Relaxed structures: Si0.40625Ge0.59375/Si0.875Sn0.125 on Si(001)

Each layer is strained to the substrate's lattice, and an alloy is one quasirandom cell.

A superlattice of the two layers (Ge29Si62Sn5), relaxed in r2SCAN:
96
Lattice="7.682 0 0 0 7.682 0 0 0 33.9342" pbc="T T T"
Si 0 0.004 0.643
Ge 7.665 3.84 0.609
Si 3.855 3.965 0.704
Si 3.833 7.565 0.735
Si 1.898 7.66 2.037
Ge 1.924 3.868 2.065
Ge 5.755 3.851 2.11
Ge 5.778 7.676 2.099
Ge 1.923 1.886 3.458
Si 5.755 1.919 3.492
Ge 1.911 5.803 3.52
Ge 5.765 5.766 3.587
Ge 3.861 1.91 4.911
Ge 7.659 1.912 4.915
Si 3.818 5.775 4.94
Ge 0.019 5.77 5.011
Ge 3.809 3.863 6.348
Ge 7.68 0.022 6.441
Ge 0.029 3.818 6.411
Ge 3.84 7.662 6.377
Si 1.942 0.03 7.809
Si 1.939 3.809 7.813
Ge 5.743 3.866 7.819
Si 5.738 7.659 7.812
Si 1.96 1.916 9.19
Ge 5.723 1.885 9.221
Ge 1.953 5.764 9.187
Si 5.73 5.795 9.218
Ge 0.039 1.886 10.603
Si 3.806 1.912 10.624
Si 3.859 5.769 10.627
Ge 7.662 5.796 10.607
Si 3.812 0.006 11.993
Si 3.844 3.833 11.967
Ge 7.68 3.84 12.026
Si 0.032 7.681 12.047
Ge 5.747 0.033 13.397
Ge 1.968 3.846 13.421
Ge 5.715 3.802 13.434
Si 1.94 7.673 13.405
Ge 1.932 1.887 14.841
Ge 5.711 5.771 14.838
Si 5.753 1.903 14.856
Ge 1.975 5.791 14.856
Ge 7.672 5.766 16.233
Ge 3.872 1.899 16.299
Ge 7.655 1.906 16.283
Si 3.856 5.774 16.316
Si 7.665 3.87 17.645
Si 3.865 3.858 17.67
Si 7.674 7.64 17.677
Si 3.858 7.655 17.716
Si 1.909 3.869 18.968
Si 1.907 7.642 19.036
Si 5.781 3.859 19.057
Si 5.785 7.65 19.077
Si 1.81 1.946 20.269
Si 5.88 1.918 20.384
Si 1.934 5.717 20.42
Si 5.756 5.75 20.486
Si 0.063 1.943 21.794
Sn 3.789 1.938 21.809
Si 0.034 5.729 21.795
Si 3.815 5.717 21.862
Si 0.147 7.666 23.098
Si 0.04 3.851 23.214
Si 3.685 7.569 23.257
Si 3.824 3.923 23.373
Sn 5.803 0.063 24.584
Si 5.817 3.796 24.596
Si 1.883 3.877 24.706
Si 1.864 7.634 24.696
Si 1.809 1.918 26.003
Si 5.895 2.049 26.101
Si 1.889 5.755 26.153
Sn 5.759 5.661 26.279
Sn 3.824 1.95 27.545
Si 0.039 1.953 27.547
Si 3.678 5.744 27.69
Si 0.14 5.752 27.672
Si 0.027 0.013 28.945
Si 0.056 3.847 28.994
Si 3.785 3.927 29.134
Si 3.81 7.605 29.074
Si 5.796 7.645 30.337
Si 5.803 3.885 30.363
Si 1.88 7.68 30.403
Si 1.873 3.853 30.471
Si 5.868 1.913 31.647
Si 1.806 1.906 31.74
Si 1.892 5.784 31.825
Si 5.787 5.778 31.789
Sn 3.862 1.914 33.184
Si 7.655 1.887 33.155
Si 3.849 5.778 33.171
Si 7.669 5.799 33.189
